Relaxed structures from a DFT study of an O vacancy near the interface of amorphous HfO2 on amorphous In2O3

They can include metastable forms and reference structures, such as a clean host or a free molecule. Learned potentials proposed many of the starting structures, and made any amorphous part.

A reaction's end (H2Hf40In52O157, charge +2), relaxed in r2SCAN:
251
Lattice="11 0 0 0 11 0 0 0 26.2338" pbc="T T T"
O 10.86 9.471 0.009
Hf 7.716 8.11 0.246
Hf 5.564 5.477 0.347
O 9.519 7.135 0.28
O 5.823 9.45 0.252
O 0.009 4.54 0.38
O 3.872 6.44 0.52
In 9.821 0.227 0.642
O 1.04 0.808 0.573
In 1.792 5.689 0.633
O 7.723 0.855 0.731
O 2.726 3.671 0.991
O 2.788 9.669 1.122
In 5.728 0.329 1.398
In 0.762 2.891 1.412
In 4.305 8.275 1.433
O 3.78 1.263 1.595
O 6.471 7.158 1.624
O 8.651 9.33 1.676
O 9.888 1.985 1.895
In 10.719 8.331 1.926
In 7.92 2.885 2.058
O 5.582 4.591 2.113
O 1.521 7.271 2.085
In 2.119 0.149 2.464
O 6.104 2.005 2.633
In 4.189 3.059 2.707
O 1.01 4.766 2.872
O 8.264 4.774 2.946
O 0.193 10.19 3.062
O 5.612 10.16 3.228
O 1.363 1.959 3.284
O 4.256 7.495 3.405
In 7.486 9.206 3.36
In 6.505 5.934 3.458
In 10.143 5.337 3.605
In 2.357 6.453 3.8
O 10.058 7.462 3.764
In 10.273 1.453 3.927
O 8.239 2.053 4.109
O 3.501 4.513 4.169
O 7.176 7.577 4.49
O 2.669 10.572 4.505
In 6.333 0.969 4.582
In 1.582 3.612 4.649
O 4.351 2.003 4.654
O 10.441 3.439 4.783
In 4.222 9.056 4.849
O 7.896 10.477 4.935
In 0.779 9.595 5.035
O 2.231 8.062 5.283
O 6.415 5.006 5.417
In 8.292 3.584 5.572
O 9.214 5.492 5.649
O 1.29 5.598 5.555
O 10.705 0.483 5.694
In 8.965 7.523 5.659
In 4.79 3.721 5.823
In 3.198 0.875 6.142
O 6.684 2.386 6.25
O 5.085 10.685 6.166
O 1.836 2.57 6.436
O 10.358 8.912 6.477
O 4.605 7.912 6.633
In 8.982 10.563 6.67
In 10.769 4.949 6.966
In 2.624 6.75 6.993
In 6.013 6.346 7.141
O 4.171 5.202 7.243
O 7.572 7.902 7.169
In 0.325 1.608 7.524
O 4.205 2.338 7.475
O 9.641 3.136 7.453
O 1.876 10.911 7.619
In 5.998 1.382 7.915
In 5.708 9.345 7.859
O 1.547 5.029 8.133
O 7.396 10.771 8.088
O 10.048 6.445 8.266
O 10.113 0.138 8.395
In 2.96 3.629 8.529
O 7.28 5.15 8.603
O 1.675 7.717 8.564
In 0.386 9.322 8.561
O 4.705 10.961 9.04
In 8.257 7.189 9.068
O 5.944 7.663 9.092
O 1.496 2.187 9.361
In 8.715 3.549 9.363
In 2.664 0.373 9.611
O 6.631 2.38 9.647
In 0.663 6.107 9.669
O 9.564 8.874 9.661
In 8.625 10.835 9.978
O 10.422 4.436 10.097
O 4.04 4.17 10.185
In 6.032 4.476 10.178
O 1.332 10.018 10.439
O 9.338 1.843 10.638
In 5.576 0.837 10.902
O 6.674 10.027 10.881
In 0.368 2.888 11.084
In 5.659 8.037 11.131
O 7.911 7.338 11.169
O 3.562 7.467 11.205
O 7.808 4.281 11.349
O 3.595 1.151 11.367
O 0.461 7.167 11.432
O 1.675 4.727 11.559
O 5.713 5.933 11.694
In 9.687 8.298 11.764
In 1.997 8.628 11.83
In 3.646 5.444 11.9
O 9.053 10.322 12.03
In 8.288 2.593 12.437
O 6.723 1.208 12.558
O 0.964 1.588 12.746
In 7.611 5.922 12.733
O 10.244 3.679 12.909
In 0.175 5.532 12.878
In 3.058 2.281 13.048
O 4.493 3.742 13.143
O 5.848 8.658 13.184
In 7.21 10.252 13.181
In 10.507 0.008 13.309
O 0.191 9.05 13.262
O 9.476 6.811 13.383
O 3.138 9.13 13.517
O 9.278 1.562 14.028
O 3.847 6.173 14.051
O 7.249 3.475 14.227
O 1.675 3.888 14.183
O 3.673 1.056 14.637
Hf 0.14 2.682 14.579
O 6.605 6.025 14.575
O 8.726 9.316 14.627
Hf 4.532 8.129 14.673
Hf 5.457 4.245 14.831
O 0.709 6.332 14.798
In 2.249 10.476 14.785
Hf 10.393 8.012 15.068
O 6.889 0.332 15.198
O 0.523 0.605 15.16
Hf 2.474 5.489 15.341
Hf 7.975 2.175 15.637
O 1.175 8.832 15.62
O 9.71 3.62 15.677
O 6.188 8.449 15.841
O 3.6 3.858 15.933
O 3.848 9.759 16.059
Hf 4.963 0.587 16.184
O 9.135 6.492 16.216
O 5.927 2.579 16.291
O 3.363 7.175 16.297
Hf 7.089 6.821 16.473
Hf 8.089 10.024 16.462
O 9.173 0.773 16.59
O 0.957 2.565 16.625
O 5.703 5.305 16.744
O 10.005 9.204 16.83
Hf 9.395 4.76 17.275
Hf 2.214 8.521 17.27
Hf 0.117 0.855 17.365
O 8.093 3.2 17.498
O 2.187 5.257 17.526
O 6.215 10.695 17.575
O 3.7 1.148 17.663
Hf 2.69 3.021 17.665
H 3.07 5.645 17.672
O 7.829 8.341 17.766
O 1.473 10.443 17.804
Hf 6.31 3.958 18.041
O 0.672 7.43 18.133
O 7.667 5.585 18.281
O 4.456 3.464 18.575
O 10.782 4.551 18.664
Hf 9.929 8.598 18.8
O 8.548 10.341 18.777
O 10.112 1.602 19.015
O 1.553 1.674 18.981
O 2.994 8.974 19.117
Hf 6.646 9.553 19.096
O 5.819 7.716 19.225
Hf 2.881 0.072 19.367
Hf 1.195 5.871 19.482
O 2.214 3.946 19.635
H 3.145 6.517 19.705
O 9.025 7.222 19.917
Hf 0.284 2.939 20.128
O 6.143 4.432 20.14
O 10.538 9.886 20.234
O 4.874 10.153 20.202
Hf 7.119 6.375 20.258
Hf 8.982 0.57 20.398
O 3.866 1.537 20.616
O 7.201 1.73 20.578
Hf 4.172 3.531 20.563
Hf 4.153 8.065 20.57
O 0.498 7.403 20.674
O 7.268 10.182 21.011
O 0.287 4.887 21.154
O 1.946 10.741 21.208
O 9.618 2.456 21.323
O 8.468 5.081 21.254
O 5.451 6.813 21.481
Hf 5.686 0.63 21.587
Hf 7.456 3.444 21.811
Hf 0.84 9.095 21.751
O 1.166 2.448 21.934
O 3.244 4.657 21.94
Hf 9.877 6.505 21.871
O 7.816 7.52 22.028
O 2.786 8.082 22.023
O 5.388 2.75 22.189
O 9.342 0.091 22.351
O 10.01 8.5 22.648
O 4.235 10.931 22.775
Hf 2.463 1.033 22.869
Hf 8.071 9.527 22.884
Hf 1.351 4.411 23.015
O 6.431 4.809 23.076
O 0.685 6.424 23.17
Hf 10.213 1.754 23.288
Hf 6.446 6.813 23.407
O 6.785 0.298 23.454
O 8.21 2.765 23.507
Hf 4.445 4.374 23.615
O 6.135 8.847 23.575
O 0.798 0.573 23.813
O 2.991 2.797 23.814
O 1.153 9.014 23.831
O 9.258 6.241 23.912
O 10.778 3.619 23.967
O 4.543 6.421 23.95
Hf 2.606 7.279 24.009
O 2.521 5.194 24.477
Hf 5.012 10.267 24.568
Hf 10.469 7.851 24.713
O 8.551 8.966 24.795
O 3.119 0.415 24.902
O 3.516 8.889 24.913
O 9.345 1.081 25.004
Hf 7.428 1.768 25.117
In 9.422 4.704 25.325
O 6.883 6.533 25.408
O 5.018 3.864 25.494
O 5.491 1.1 25.565
O 1.271 7.32 25.604
Hf 1.777 10.065 25.595
In 3.562 2.235 25.888
O 7.855 3.565 26.173

A reaction's end (H2Hf40In52O157, charge +2), relaxed in r2SCAN:
251
Lattice="11 0 0 0 11 0 0 0 26.2338" pbc="T T T"
Hf 7.571 8.159 0.009
O 0.053 9.589 0.095
O 1.544 1.062 0.216
O 9.493 7.157 0.173
Hf 5.45 5.491 0.259
O 5.811 9.513 0.287
In 9.532 0.022 0.453
O 3.769 6.478 0.53
O 10.876 4.587 0.551
O 7.592 0.878 0.681
In 1.718 5.724 0.826
O 2.675 3.726 0.955
O 2.896 9.832 1.042
In 0.74 2.815 1.23
In 5.662 0.374 1.416
In 4.246 8.289 1.45
O 6.415 7.273 1.546
O 8.62 9.303 1.54
O 3.811 1.349 1.635
O 9.947 1.747 1.707
In 10.74 8.422 1.934
In 7.995 2.82 2.016
O 5.517 4.671 2.049
O 1.588 7.47 2.135
In 2.205 0.187 2.476
O 6.131 2.072 2.633
In 4.199 3.128 2.695
O 8.253 4.733 2.915
O 1.098 4.97 2.905
O 0.258 10.258 3.091
O 1.371 2.011 3.154
In 7.463 9.155 3.247
O 5.622 10.185 3.223
In 6.507 5.937 3.381
O 4.258 7.526 3.427
In 10.137 5.354 3.515
O 9.975 7.476 3.663
In 10.337 1.363 3.802
In 2.359 6.531 3.863
O 8.317 1.975 4.018
O 3.514 4.527 4.185
O 7.154 7.565 4.441
In 6.38 0.955 4.535
O 2.725 10.595 4.489
O 4.387 2.007 4.635
O 10.448 3.424 4.567
In 1.573 3.646 4.608
In 4.275 9.07 4.879
O 7.93 10.402 4.863
In 0.849 9.665 5.1
O 6.458 4.995 5.364
O 2.265 8.107 5.354
In 8.373 3.564 5.466
O 9.291 5.497 5.608
O 1.325 5.608 5.606
In 8.957 7.532 5.594
O 10.718 0.511 5.663
In 4.825 3.729 5.791
In 3.245 0.905 6.123
O 6.77 2.36 6.184
O 5.135 10.694 6.162
O 1.847 2.572 6.382
O 10.368 8.901 6.441
O 4.652 7.907 6.65
In 9 10.566 6.615
In 10.795 5.009 7.017
In 2.671 6.746 7.041
In 6.066 6.322 7.103
O 4.225 5.196 7.245
O 7.604 7.867 7.154
O 4.25 2.354 7.448
O 9.689 3.149 7.374
In 0.351 1.604 7.498
O 1.898 10.896 7.551
In 6.04 1.365 7.843
In 5.752 9.323 7.877
O 7.432 10.751 8.062
O 1.603 5.04 8.169
O 10.105 6.493 8.321
O 10.141 0.111 8.361
In 2.999 3.615 8.533
O 7.312 5.143 8.586
O 1.714 7.714 8.608
In 0.361 9.263 8.561
O 4.728 10.954 8.987
In 8.274 7.176 9.083
O 5.987 7.641 9.114
O 1.53 2.16 9.343
In 8.72 3.505 9.306
In 2.672 0.325 9.557
O 6.659 2.378 9.579
In 0.714 6.076 9.735
O 9.565 8.865 9.694
O 10.461 4.368 9.982
In 8.653 10.816 9.969
O 4.063 4.145 10.207
In 6.052 4.486 10.162
O 1.343 9.993 10.425
O 9.348 1.817 10.616
In 5.603 0.816 10.827
O 6.688 10.001 10.861
In 0.369 2.883 11.076
O 7.924 7.305 11.198
In 5.687 7.992 11.162
O 3.616 1.06 11.322
O 7.841 4.274 11.301
O 3.578 7.427 11.263
O 0.468 7.162 11.479
O 1.666 4.726 11.564
O 5.729 5.882 11.745
In 9.689 8.28 11.812
In 2.008 8.619 11.837
In 3.651 5.406 11.95
O 9.049 10.308 12.044
In 8.285 2.593 12.407
O 6.714 1.218 12.497
O 0.975 1.618 12.767
In 7.66 5.867 12.754
O 10.232 3.682 12.886
In 3.075 2.168 12.988
In 0.226 5.52 12.975
O 4.395 3.701 13.159
O 5.819 8.668 13.197
In 7.18 10.266 13.168
In 10.477 0.019 13.335
O 0.208 9.077 13.318
O 9.498 6.8 13.424
O 3.107 9.08 13.563
O 9.247 1.584 14.02
O 7.179 3.508 14.182
O 3.942 6.102 14.192
O 1.54 4.014 14.305
O 3.635 1.016 14.624
Hf 0.111 2.696 14.609
O 6.666 6.037 14.597
O 8.722 9.326 14.638
Hf 4.515 8.105 14.7
Hf 5.371 4.322 14.813
O 0.758 6.472 14.8
In 2.219 10.443 14.816
O 6.86 0.365 15.142
Hf 10.428 8.055 15.113
O 0.495 0.593 15.168
Hf 2.42 5.545 15.543
Hf 7.896 2.209 15.597
O 9.65 3.645 15.671
O 1.187 8.867 15.749
O 6.157 8.468 15.849
O 3.553 3.866 15.988
O 3.823 9.772 16.125
Hf 4.908 0.626 16.206
O 5.853 2.619 16.263
O 9.144 6.536 16.272
O 3.354 7.206 16.392
Hf 8.064 10.066 16.433
Hf 7.078 6.848 16.459
O 9.119 0.83 16.579
O 0.866 2.493 16.69
O 5.637 5.359 16.732
O 10.006 9.322 16.874
Hf 9.304 4.765 17.264
Hf 0.042 0.784 17.375
Hf 2.284 8.573 17.387
O 7.978 3.246 17.477
O 1.812 5.141 17.465
O 6.265 10.769 17.502
O 3.649 1.136 17.68
Hf 2.571 3.154 17.675
O 7.786 8.385 17.766
O 1.465 10.441 17.93
Hf 6.19 3.994 18.02
O 0.665 7.49 18.135
O 7.563 5.63 18.293
O 4.389 3.362 18.641
O 10.55 4.528 18.778
Hf 9.925 8.624 18.818
O 8.565 10.375 18.792
O 10.088 1.58 19.037
O 1.551 1.718 19.091
Hf 6.656 9.662 19.074
Hf 1.036 5.792 19.332
H 3.47 6.447 19.349
O 3.05 8.942 19.333
Hf 2.884 0.117 19.364
O 5.787 7.901 19.459
O 2.138 4.021 19.666
O 8.992 7.225 19.906
O 4.928 10.501 19.969
Hf 0.2 2.947 20.139
H 3.362 6.202 20.058
O 6.052 4.473 20.16
Hf 7.054 6.458 20.261
O 10.538 9.88 20.279
Hf 8.976 0.55 20.432
O 7.149 1.67 20.56
Hf 4.128 3.477 20.619
O 0.472 7.358 20.635
O 3.668 1.505 20.934
Hf 4.337 8.508 21.017
O 7.281 10.168 21.043
O 0.209 4.901 21.177
O 9.505 2.502 21.312
O 8.353 5.155 21.311
O 2.001 10.63 21.293
Hf 5.702 0.603 21.609
Hf 7.414 3.431 21.748
O 5.452 6.922 21.678
Hf 9.832 6.529 21.847
Hf 0.879 8.991 21.752
O 3.243 4.654 21.931
O 1.002 2.507 21.987
O 7.796 7.634 22.016
O 2.746 7.9 22.088
O 5.391 2.676 22.185
O 9.318 0.135 22.395
O 4.771 9.889 22.452
O 10.037 8.525 22.646
Hf 2.303 1.093 22.759
Hf 1.245 4.467 23.03
Hf 8.145 9.531 22.952
O 6.388 4.707 23.093
O 0.544 6.436 23.236
Hf 10.107 1.855 23.327
O 8.092 2.71 23.45
Hf 6.646 6.648 23.446
O 6.706 0.227 23.486
Hf 4.393 4.362 23.65
O 0.718 0.634 23.826
O 2.917 2.794 23.822
O 9.046 6.347 23.859
O 1.208 9.003 23.864
O 10.674 3.73 24.03
Hf 2.66 7.26 24.127
O 4.704 6.345 24.202
O 6.576 8.61 24.219
O 3.295 0.243 24.333
O 2.535 5.21 24.4
Hf 5.115 10.142 24.577
Hf 10.518 7.885 24.716
O 8.872 9.268 24.893
O 9.229 1.2 25.014
O 3.581 8.83 25.005
Hf 7.282 1.89 25.128
O 5.365 1.055 25.537
O 5.012 3.77 25.494
In 9.308 4.952 25.482
O 7.045 6.295 25.5
Hf 1.863 10.203 25.498
O 1.244 7.228 25.631
In 3.431 2.158 25.863
O 7.85 3.573 26.187

A reaction's end (H2Hf40In52O157, charge +2), relaxed in r2SCAN:
251
Lattice="11 0 0 0 11 0 0 0 26.2338" pbc="T T T"
O 5.839 9.439 0.239
O 9.545 7.127 0.275
Hf 7.737 8.105 0.274
O 0.008 4.535 0.362
Hf 5.513 5.505 0.353
In 9.839 0.223 0.645
O 1.053 0.808 0.556
O 3.827 6.466 0.553
O 7.738 0.817 0.727
In 1.762 5.702 0.696
O 2.727 3.666 0.975
O 2.792 9.677 1.11
In 5.739 0.326 1.389
In 0.763 2.888 1.398
In 4.311 8.297 1.467
O 3.789 1.257 1.592
O 6.438 7.184 1.633
O 8.662 9.31 1.695
O 9.893 1.98 1.886
In 10.722 8.345 1.938
In 7.932 2.896 2.056
O 5.564 4.611 2.11
O 1.523 7.308 2.117
In 2.125 0.151 2.461
O 6.111 2.014 2.612
In 4.188 3.062 2.699
O 1.016 4.79 2.847
O 8.268 4.796 2.92
O 0.189 10.209 3.061
O 5.611 10.155 3.209
O 1.371 1.967 3.269
O 4.251 7.505 3.433
In 7.482 9.204 3.375
In 6.508 5.935 3.459
In 10.145 5.344 3.609
In 2.356 6.468 3.826
O 10.059 7.468 3.774
In 10.275 1.45 3.918
O 8.239 2.061 4.098
O 3.496 4.514 4.166
O 7.184 7.571 4.499
O 2.667 10.575 4.499
In 6.333 0.979 4.572
O 4.356 2.005 4.642
In 1.577 3.619 4.641
O 10.44 3.442 4.741
In 4.217 9.061 4.875
O 7.893 10.49 4.932
In 0.778 9.607 5.044
O 2.227 8.072 5.31
O 6.419 5.002 5.412
In 8.299 3.578 5.577
O 1.278 5.597 5.553
O 10.699 0.486 5.688
O 9.222 5.485 5.658
In 8.972 7.516 5.675
In 4.788 3.724 5.817
In 3.196 0.881 6.136
O 6.683 2.383 6.242
O 5.083 10.687 6.161
O 1.828 2.567 6.421
O 10.356 8.918 6.479
O 4.609 7.915 6.651
In 8.977 10.566 6.672
In 10.768 4.954 6.996
In 2.627 6.751 7.012
In 6.019 6.343 7.143
O 4.176 5.204 7.238
O 7.573 7.902 7.178
O 9.634 3.126 7.424
In 0.328 1.603 7.523
O 4.201 2.343 7.465
O 1.873 10.906 7.606
In 5.991 1.377 7.903
In 5.71 9.338 7.881
O 1.565 5.041 8.13
O 7.391 10.769 8.086
O 10.069 6.477 8.268
O 10.111 0.135 8.394
In 2.966 3.629 8.539
O 7.283 5.149 8.592
O 1.688 7.721 8.586
In 0.375 9.307 8.567
O 4.699 10.959 9.026
In 8.263 7.183 9.076
O 5.944 7.649 9.108
In 8.698 3.518 9.342
O 1.501 2.184 9.353
In 2.656 0.364 9.602
O 6.625 2.384 9.63
In 0.681 6.098 9.689
O 9.559 8.877 9.67
O 10.438 4.401 9.999
In 8.618 10.829 9.982
O 4.041 4.187 10.188
In 6.031 4.489 10.175
O 1.33 10.012 10.439
O 9.331 1.834 10.633
In 5.571 0.829 10.889
O 6.667 10.018 10.869
In 0.356 2.903 11.072
O 7.919 7.328 11.176
O 3.566 7.45 11.248
In 5.669 8.019 11.154
O 7.825 4.28 11.312
O 3.59 1.135 11.355
O 0.459 7.166 11.441
O 1.671 4.737 11.538
O 5.727 5.915 11.723
In 9.689 8.299 11.778
In 1.992 8.624 11.836
In 3.651 5.436 11.941
O 9.039 10.321 12.036
In 8.275 2.599 12.424
O 6.716 1.209 12.539
O 0.964 1.618 12.735
In 7.657 5.894 12.726
O 10.237 3.703 12.883
In 0.227 5.537 12.925
In 3.048 2.273 13.029
O 4.469 3.728 13.116
O 5.831 8.672 13.192
In 7.195 10.26 13.187
In 10.496 0.031 13.298
O 0.186 9.074 13.259
O 9.495 6.812 13.394
O 3.117 9.108 13.534
O 9.264 1.584 14.014
O 7.214 3.5 14.195
O 1.634 3.96 14.218
O 3.96 6.117 14.157
O 3.658 1.068 14.623
Hf 0.138 2.706 14.572
O 6.685 6.04 14.57
O 8.698 9.312 14.63
Hf 4.523 8.124 14.689
Hf 5.412 4.325 14.794
O 0.759 6.432 14.771
In 2.242 10.495 14.769
O 0.507 0.62 15.133
Hf 10.393 8.032 15.067
O 6.874 0.352 15.186
Hf 2.446 5.536 15.498
Hf 7.944 2.203 15.608
O 1.145 8.901 15.64
O 9.699 3.637 15.666
O 3.608 3.879 15.941
O 6.172 8.448 15.857
O 3.829 9.786 16.069
Hf 4.929 0.624 16.197
O 9.178 6.508 16.247
O 5.91 2.608 16.277
O 3.328 7.231 16.315
Hf 7.12 6.826 16.437
Hf 8.064 10.047 16.453
O 9.145 0.796 16.576
O 0.936 2.548 16.615
O 5.705 5.348 16.723
O 9.97 9.222 16.832
Hf 0.083 0.881 17.35
Hf 9.407 4.754 17.282
Hf 2.198 8.571 17.265
O 1.883 5.157 17.437
O 8.07 3.226 17.479
Hf 2.624 3.198 17.649
O 6.214 10.714 17.559
O 3.684 1.142 17.673
O 7.794 8.346 17.794
O 1.423 10.485 17.837
Hf 6.269 3.966 17.994
O 0.664 7.483 18.12
O 7.655 5.601 18.272
O 4.454 3.396 18.579
O 10.683 4.522 18.769
Hf 9.922 8.6 18.782
O 8.548 10.36 18.774
O 10.107 1.599 19.031
O 1.549 1.759 18.992
O 2.954 9.042 19.13
Hf 6.657 9.596 19.096
Hf 2.851 0.166 19.327
Hf 1.234 5.857 19.371
O 5.844 7.777 19.427
O 2.252 4.014 19.665
H 3.161 6.619 19.688
O 9.07 7.173 19.898
Hf 0.266 2.96 20.145
O 6.14 4.433 20.127
Hf 7.179 6.337 20.214
O 10.511 9.867 20.249
O 4.871 10.233 20.162
Hf 9.001 0.555 20.405
Hf 4.103 8.23 20.538
O 7.215 1.716 20.574
Hf 4.178 3.513 20.552
O 3.805 1.548 20.705
O 0.54 7.388 20.666
O 7.266 10.184 21.017
O 0.332 4.895 21.177
O 8.491 5.054 21.236
O 1.933 10.723 21.21
O 9.625 2.442 21.345
O 5.312 6.71 21.533
Hf 5.696 0.638 21.605
H 4.638 6.02 21.696
Hf 0.832 9.076 21.741
Hf 7.484 3.414 21.799
Hf 9.92 6.468 21.838
O 1.192 2.463 21.939
O 3.383 4.747 21.938
O 7.744 7.499 21.967
O 2.821 8.066 22.055
O 5.426 2.721 22.199
O 9.347 0.073 22.369
O 9.994 8.463 22.63
Hf 2.489 1.011 22.832
O 4.249 10.874 22.759
Hf 8.064 9.502 22.864
Hf 1.368 4.397 23.009
O 6.447 4.802 23.043
O 0.645 6.402 23.222
Hf 10.231 1.734 23.298
O 6.791 0.257 23.458
O 8.213 2.746 23.509
Hf 6.573 6.763 23.504
O 6.13 8.789 23.56
Hf 4.483 4.33 23.663
O 0.822 0.562 23.801
O 3.021 2.79 23.786
O 1.149 8.985 23.829
O 9.169 6.226 23.874
O 10.794 3.619 23.957
Hf 2.642 7.263 24.038
O 4.645 6.377 24.069
O 2.565 5.185 24.443
Hf 5.032 10.235 24.564
Hf 10.477 7.818 24.7
O 8.525 8.906 24.778
O 3.137 0.402 24.877
O 3.523 8.876 24.919
O 9.365 1.064 25.004
Hf 7.444 1.746 25.125
In 9.419 4.696 25.308
O 5.045 3.836 25.538
O 6.955 6.469 25.478
O 5.502 1.082 25.555
O 1.285 7.3 25.608
Hf 1.779 10.063 25.577
In 3.561 2.208 25.889
O 7.895 3.518 26.168
O 10.861 9.463 26.228

A reaction's end (H2Hf40In52O157, charge +2), relaxed in r2SCAN:
251
Lattice="11 0 0 0 11 0 0 0 26.2338" pbc="T T T"
O 5.89 9.469 0.156
Hf 5.412 5.574 0.251
O 9.565 7.197 0.301
Hf 7.701 8.114 0.306
O 10.956 4.569 0.419
O 1.064 0.835 0.523
O 3.731 6.556 0.532
In 9.84 0.223 0.666
O 7.744 0.808 0.734
In 1.714 5.729 0.812
O 2.695 3.702 0.969
O 2.795 9.74 1.099
In 5.734 0.365 1.368
In 0.753 2.885 1.356
In 4.283 8.341 1.504
O 3.785 1.307 1.556
O 6.331 7.293 1.641
O 8.66 9.332 1.706
O 9.887 1.994 1.875
In 10.698 8.374 1.936
In 7.927 2.925 2.037
O 5.498 4.677 2.033
O 1.522 7.404 2.162
In 2.13 0.19 2.457
O 6.102 2.057 2.596
In 4.179 3.11 2.673
O 8.225 4.841 2.881
O 1.014 4.872 2.864
O 0.166 10.258 3.03
O 1.361 2.007 3.243
O 5.569 10.168 3.151
In 6.434 5.958 3.423
In 7.436 9.226 3.366
O 4.221 7.52 3.472
In 10.102 5.366 3.589
O 10.063 7.491 3.786
In 10.264 1.48 3.908
In 2.321 6.513 3.867
O 8.226 2.096 4.088
O 3.484 4.535 4.164
O 7.174 7.572 4.467
O 2.634 10.595 4.489
In 6.311 1.015 4.555
O 4.338 2.02 4.622
In 1.565 3.647 4.631
O 10.429 3.476 4.708
In 4.175 9.077 4.904
O 7.847 10.517 4.92
In 0.739 9.626 5.024
O 6.394 5.018 5.388
O 2.193 8.109 5.351
In 8.276 3.602 5.577
O 1.283 5.612 5.581
O 10.67 0.504 5.675
O 9.209 5.498 5.654
In 8.946 7.529 5.66
In 4.765 3.739 5.809
In 3.173 0.898 6.127
O 5.053 10.694 6.148
O 6.663 2.399 6.237
O 1.8 2.573 6.403
O 10.322 8.937 6.468
O 4.588 7.921 6.67
In 8.949 10.585 6.659
In 10.757 4.97 6.997
In 2.618 6.762 7.039
In 6.006 6.346 7.141
O 4.166 5.209 7.246
O 7.552 7.904 7.169
O 9.623 3.14 7.415
In 0.312 1.61 7.524
O 4.179 2.353 7.455
O 1.853 10.919 7.606
In 5.971 1.388 7.897
In 5.695 9.346 7.89
O 1.553 5.045 8.144
O 7.369 10.777 8.077
O 10.055 6.482 8.276
O 10.088 0.143 8.386
In 2.956 3.635 8.55
O 7.273 5.151 8.587
O 1.667 7.73 8.602
In 0.354 9.317 8.565
O 4.683 10.969 9.021
In 8.248 7.192 9.074
O 5.942 7.654 9.112
In 8.69 3.516 9.346
O 1.488 2.188 9.354
In 2.64 0.367 9.606
O 6.616 2.386 9.622
In 0.663 6.099 9.699
O 9.545 8.882 9.674
O 10.428 4.398 10.008
In 8.604 10.83 9.988
O 4.036 4.182 10.196
In 6.026 4.491 10.175
O 1.316 10.014 10.446
O 9.324 1.83 10.636
In 5.562 0.833 10.888
O 6.659 10.021 10.86
In 0.349 2.901 11.084
O 7.914 7.326 11.177
O 3.56 7.441 11.242
In 5.662 8.017 11.16
O 7.819 4.273 11.313
O 3.581 1.133 11.356
O 0.449 7.165 11.449
O 1.665 4.732 11.55
O 5.723 5.913 11.724
In 9.681 8.294 11.788
In 1.988 8.617 11.835
In 3.648 5.429 11.954
O 9.031 10.312 12.046
In 8.276 2.598 12.437
O 6.717 1.208 12.53
O 0.957 1.608 12.742
In 7.653 5.888 12.725
O 10.233 3.691 12.897
In 0.215 5.528 12.931
In 3.039 2.264 13.04
O 4.468 3.712 13.123
O 5.825 8.674 13.195
In 7.189 10.261 13.197
In 10.502 0.025 13.292
O 0.189 9.067 13.281
O 9.489 6.808 13.401
O 3.109 9.073 13.544
O 9.271 1.575 14.025
O 7.222 3.494 14.203
O 1.627 3.932 14.232
O 3.964 6.099 14.157
O 3.643 1.046 14.622
Hf 0.134 2.679 14.598
O 6.691 6.033 14.568
O 8.693 9.288 14.649
Hf 4.523 8.104 14.699
Hf 5.411 4.318 14.801
O 0.764 6.434 14.756
In 2.244 10.455 14.786
O 0.507 0.574 15.141
Hf 10.395 8.024 15.081
O 6.889 0.356 15.17
Hf 2.433 5.513 15.501
Hf 7.951 2.201 15.623
O 9.71 3.634 15.687
O 1.153 8.869 15.696
O 6.171 8.435 15.86
O 3.61 3.869 15.951
O 3.833 9.767 16.082
Hf 4.924 0.634 16.194
O 5.913 2.608 16.279
O 9.198 6.523 16.267
O 3.328 7.203 16.318
Hf 7.133 6.822 16.432
Hf 8.058 10.053 16.456
O 9.156 0.795 16.591
O 0.943 2.475 16.632
O 5.707 5.353 16.717
O 9.976 9.26 16.856
Hf 9.404 4.748 17.305
Hf 2.219 8.529 17.305
Hf 0.116 0.801 17.359
O 1.793 5.107 17.395
O 8.064 3.227 17.496
O 6.226 10.724 17.51
O 3.717 1.137 17.695
Hf 2.615 3.184 17.659
O 7.755 8.344 17.827
O 1.512 10.439 17.898
Hf 6.268 3.983 18.007
O 0.638 7.499 18.165
O 7.639 5.62 18.278
O 4.445 3.424 18.584
O 10.654 4.452 18.786
Hf 9.892 8.601 18.79
O 8.527 10.369 18.797
O 10.16 1.55 19.036
O 1.6 1.726 19.023
Hf 6.617 9.651 19.1
O 3.076 8.956 19.234
Hf 2.928 0.138 19.375
Hf 1.201 5.854 19.38
H 2.998 6.593 19.408
H 3.08 7.978 19.488
O 2.232 4.012 19.655
O 5.869 7.905 19.72
O 9.145 7.12 19.902
Hf 0.3 2.939 20.145
O 6.171 4.44 20.134
O 4.933 10.448 20.121
Hf 7.177 6.368 20.26
O 10.517 9.821 20.275
Hf 9.027 0.561 20.395
O 7.25 1.723 20.579
Hf 4.178 3.592 20.558
O 3.772 1.62 20.802
O 0.64 7.364 20.754
O 7.241 10.185 21.046
O 0.327 4.882 21.2
O 1.96 10.712 21.216
O 9.639 2.453 21.334
O 8.488 5.098 21.312
Hf 4.796 8.422 21.522
Hf 5.712 0.735 21.597
O 5.586 6.607 21.743
Hf 7.539 3.428 21.819
Hf 0.918 9.053 21.769
Hf 9.957 6.494 21.86
O 1.163 2.432 21.984
O 3.297 4.69 21.96
O 7.912 7.561 21.999
O 5.468 2.787 22.195
O 2.985 8.016 22.182
O 9.384 0.078 22.351
O 10.083 8.511 22.705
O 4.281 10.729 22.671
Hf 2.538 1.024 22.808
Hf 8.134 9.528 22.825
Hf 1.391 4.412 23.02
O 6.601 4.728 23.232
O 5.934 8.744 23.234
Hf 10.283 1.732 23.294
O 0.607 6.372 23.3
O 6.792 0.21 23.488
O 8.275 2.667 23.49
Hf 6.802 6.683 23.544
Hf 4.537 4.407 23.609
O 0.883 0.525 23.806
O 3.067 2.79 23.786
O 9.126 6.218 23.892
O 1.243 8.937 23.861
O 10.825 3.588 24.011
Hf 2.707 7.254 24.177
O 4.808 6.363 24.268
O 2.63 5.199 24.422
Hf 5.042 10.272 24.577
Hf 10.513 7.795 24.733
O 8.298 8.773 24.698
O 3.217 0.406 24.818
O 9.399 0.994 24.99
O 3.568 8.898 24.991
Hf 7.486 1.707 25.116
In 9.417 4.665 25.3
O 5.52 1.113 25.544
O 5.011 3.856 25.509
Hf 1.785 10.126 25.544
O 7.039 6.407 25.583
O 1.266 7.26 25.655
In 3.574 2.263 25.856
O 7.932 3.46 26.144
O 10.851 9.491 26.155
